Relaxed structures: Immm Nb3B4(001) on R-3m Bi2Te3(0001)

5 cells of Nb3B4(001) on 3 of Bi2Te3(0001), with [110] along [1-210]; the film is strained by +1.5% and −4.6% in the plane and +1.0% along its normal. The learned potential PET-MAD placed the film on the substrate, for up to three pairs of terminations. DFT then relaxed up to 6 Å on each side of the interface, with the rest of the substrate held and the rest of the film rigid, and the same atoms of each slab alone.

The interface (40 B, 18 Bi, 30 Nb and 27 Te atoms), relaxed in r2SCAN+rVV10:
115
Lattice="4.3932 0 0 -2.1966 11.4138 0 0 0 57.6" pbc="T T F"
Te 0.007 0.005 7.102
Te 2.204 3.81 7.102
Te 0.007 7.614 7.102
Bi 2.203 1.273 8.809
Bi 0.007 5.078 8.809
Bi 2.203 8.882 8.809
Te 0.003 2.54 10.873
Te 2.2 6.345 10.873
Te 0.003 10.149 10.873
Bi 0 0 12.909
Bi 2.197 3.805 12.909
Bi 0 7.609 12.909
Te 2.197 1.268 14.628
Te 0 5.073 14.628
Te 2.197 8.877 14.628
Te 0 2.536 17.641
Te 2.197 6.341 17.641
Te 0 10.146 17.641
Bi 0 0 19.36
Bi 2.197 3.805 19.36
Bi 0 7.609 19.36
Te 2.197 1.268 21.398
Te 0 5.073 21.398
Te 2.197 8.877 21.398
Bi 0 2.536 23.436
Bi 2.197 6.341 23.436
Bi 0 10.146 23.436
Te 0 0 25.155
Te 2.197 3.805 25.155
Te 0 7.609 25.155
Te 2.197 1.268 28.168
Te 0 5.073 28.168
Te 2.197 8.877 28.168
Bi 0 2.536 29.887
Bi 2.197 6.341 29.887
Bi 0 10.146 29.887
Te 2.196 3.832 31.806
Te 2.184 11.344 31.92
Te -0.02 7.422 32.127
Bi 2.186 8.927 33.589
Bi 2.102 1.886 33.965
Bi -0.138 3.501 35.489
Te 2.191 6.022 35.989
Te -0.052 0.368 36.165
Te -0.063 8.972 36.27
Nb -0.087 6.77 38.116
Nb -0.089 2.214 38.239
Nb 2.108 4.444 38.248
Nb 2.118 9.045 38.223
Nb -0.087 11.255 38.161
B 2.109 2.175 39.016
B -0.088 4.471 39.034
B 2.106 6.77 39.067
B -0.085 9.026 39.111
B 2.114 11.284 39.094
B 1.019 1.021 39.925
B 1.008 5.611 39.914
B -1.184 7.886 39.94
B 3.204 3.321 39.958
B 1.014 10.161 39.959
Nb 3.208 1.024 40.872
Nb 1.005 3.311 40.877
Nb 3.204 5.611 40.864
Nb 1.012 7.881 40.887
Nb -1.183 10.161 40.896
B 1.011 1.033 41.785
B 3.204 3.317 41.786
B 1.01 5.597 41.78
B -1.187 7.876 41.791
B 1.012 10.164 41.796
B -0.089 4.458 42.745
B 2.109 6.735 42.749
B 2.108 2.171 42.751
B -0.09 9.021 42.754
B 2.106 11.307 42.754
Nb -0.089 2.172 43.521
Nb 2.108 4.455 43.521
Nb -0.089 6.738 43.521
Nb 2.108 9.021 43.521
Nb -0.089 11.303 43.521
Nb 2.107 2.173 45.356
Nb -0.089 4.455 45.356
Nb 2.107 6.738 45.356
Nb -0.089 9.021 45.356
Nb 2.107 11.304 45.356
B -0.09 2.172 46.108
B 2.106 4.455 46.108
B -0.09 6.738 46.108
B 2.106 9.02 46.108
B -0.09 11.303 46.108
B 3.204 1.03 47.067
B 1.008 3.313 47.067
B 3.204 5.596 47.067
B 1.008 7.878 47.067
B -1.189 10.161 47.067
Nb 1.009 1.029 47.971
Nb 3.206 3.312 47.971
Nb 1.009 5.595 47.971
Nb -1.188 7.877 47.971
Nb 1.009 10.16 47.971
B 3.205 1.029 48.88
B 1.009 3.312 48.88
B 3.205 5.595 48.88
B 1.009 7.877 48.88
B -1.188 10.16 48.88
B -0.09 2.168 49.831
B 2.106 4.451 49.831
B -0.09 6.734 49.831
B 2.106 9.016 49.831
B -0.09 11.299 49.831
Nb 2.107 2.17 50.551
Nb -0.09 4.453 50.551
Nb 2.107 6.736 50.551
Nb -0.09 9.019 50.551
Nb 2.107 11.301 50.551

The strained slab of Immm Nb3B4(001) alone (40 B and 30 Nb atoms), relaxed in r2SCAN+rVV10:
70
Lattice="4.3932 0 0 -2.1966 11.4138 0 0 0 25.6" pbc="T T F"
Nb -0.128 2.147 6.652
Nb 2.069 4.429 6.652
Nb -0.128 6.712 6.652
Nb 2.069 8.995 6.652
Nb -0.128 11.278 6.652
B 2.069 2.147 7.373
B -0.128 4.43 7.373
B 2.069 6.712 7.373
B -0.128 8.995 7.373
B 2.069 11.278 7.373
B 0.97 1.005 8.295
B 3.167 3.288 8.295
B 0.97 5.571 8.295
B -1.226 7.854 8.295
B 0.97 10.136 8.295
Nb 3.167 1.006 9.245
Nb 0.97 3.288 9.245
Nb 3.167 5.571 9.245
Nb 0.97 7.854 9.245
Nb -1.226 10.136 9.245
B 0.971 1.006 10.147
B 3.167 3.288 10.147
B 0.97 5.571 10.147
B -1.226 7.854 10.147
B 0.97 10.137 10.147
B 2.069 2.147 11.108
B -0.128 4.43 11.108
B 2.069 6.712 11.108
B -0.128 8.995 11.108
B 2.069 11.278 11.108
Nb -0.128 2.147 11.882
Nb 2.069 4.43 11.882
Nb -0.128 6.712 11.882
Nb 2.069 8.995 11.882
Nb -0.128 11.278 11.882
Nb 2.068 2.147 13.717
Nb -0.128 4.43 13.717
Nb 2.068 6.713 13.717
Nb -0.128 8.995 13.717
Nb 2.068 11.278 13.717
B -0.129 2.147 14.47
B 2.067 4.429 14.47
B -0.129 6.712 14.47
B 2.067 8.995 14.47
B -0.129 11.278 14.47
B 3.166 1.005 15.428
B 0.969 3.287 15.428
B 3.165 5.57 15.428
B 0.969 7.853 15.428
B -1.228 10.136 15.428
Nb 0.97 1.004 16.332
Nb 3.167 3.286 16.332
Nb 0.97 5.569 16.332
Nb -1.227 7.852 16.332
Nb 0.97 10.135 16.332
B 3.166 1.003 17.241
B 0.97 3.286 17.241
B 3.166 5.569 17.241
B 0.97 7.852 17.241
B -1.227 10.134 17.241
B -0.129 2.143 18.192
B 2.067 4.425 18.192
B -0.129 6.708 18.192
B 2.067 8.991 18.192
B -0.129 11.274 18.192
Nb 2.068 2.145 18.912
Nb -0.129 4.428 18.912
Nb 2.068 6.71 18.912
Nb -0.129 8.993 18.912
Nb 2.068 11.276 18.912
